Relaxed crystal structures

LaY3P4 (R-3m), relaxed in r2SCAN+rVV10:
{"group": "R-3m", "cell": {"a": 4.074, "c": 79.885}, "sites": [["La", "6c", 0, 0, 0.0631], ["Y", "6c", 0, 0, 0.1869], ["Y", "6c", 0, 0, 0.3131], ["Y", "6c", 0, 0, 0.4393], ["P", "3a", 0, 0, 0], ["P", "3b", 0, 0, 0.5], ["P", "6c", 0, 0, 0.1262], ["P", "6c", 0, 0, 0.2476], ["P", "6c", 0, 0, 0.3738]]}

LaY3P4 (R-3m), relaxed in r2SCAN+rVV10:
{"group": "R-3m", "cell": {"a": 4.072, "c": 39.971}, "sites": [["La", "3a", 0, 0, 0], ["Y", "3b", 0, 0, 0.5], ["Y", "6c", 0, 0, 0.2475], ["P", "6c", 0, 0, 0.3786], ["P", "6c", 0, 0, 0.1262]]}

LaY3P4 (C2/m), relaxed in r2SCAN+rVV10:
{"group": "C2/m", "cell": {"a": 13.523, "b": 4.076, "c": 7.063, "beta": 100}, "sites": [["La", "2a", 0, 0, 0], ["Y", "2d", 0.5, 0, 0.5], ["Y", "4i", 0.252, 0, 0.7481], ["P", "4i", 0.1264, 0, 0.3835], ["P", "4i", 0.3694, 0, 0.1315]]}

LaY3P4 (Cmmm), relaxed in r2SCAN+rVV10:
{"group": "Cmmm", "cell": {"a": 11.53, "b": 8.158, "c": 4.078}, "sites": [["La", "2a", 0, 0, 0], ["Y", "2b", 0.5, 0, 0], ["Y", "4f", 0.25, 0.25, 0.5], ["P", "4g", 0.2545, 0, 0], ["P", "4j", 0, 0.2594, 0.5]]}

LaY3P4 (C2/m), relaxed in r2SCAN+rVV10:
{"group": "C2/m", "cell": {"a": 26.742, "b": 4.074, "c": 7.059, "beta": 95.05}, "sites": [["La", "4i", 0.1863, 0, 0.0635], ["Y", "4i", 0.315, 0, 0.4393], ["Y", "4i", 0.4391, 0, 0.8123], ["Y", "4i", 0.0604, 0, 0.6861], ["P", "2a", 0, 0, 0], ["P", "2d", 0.5, 0, 0.5], ["P", "4i", 0.2482, 0, 0.7347], ["P", "4i", 0.379, 0, 0.1321], ["P", "4i", 0.1219, 0, 0.3794]]}

LaY3P4 (R-3m), relaxed in r2SCAN+rVV10:
{"group": "R-3m", "cell": {"a": 4.048, "c": 41.124}, "sites": [["La", "3a", 0, 0, 0], ["Y", "3b", 0, 0, 0.5], ["Y", "6c", 0, 0, 0.0878], ["P", "6c", 0, 0, 0.3796], ["P", "6c", 0, 0, 0.2063]]}
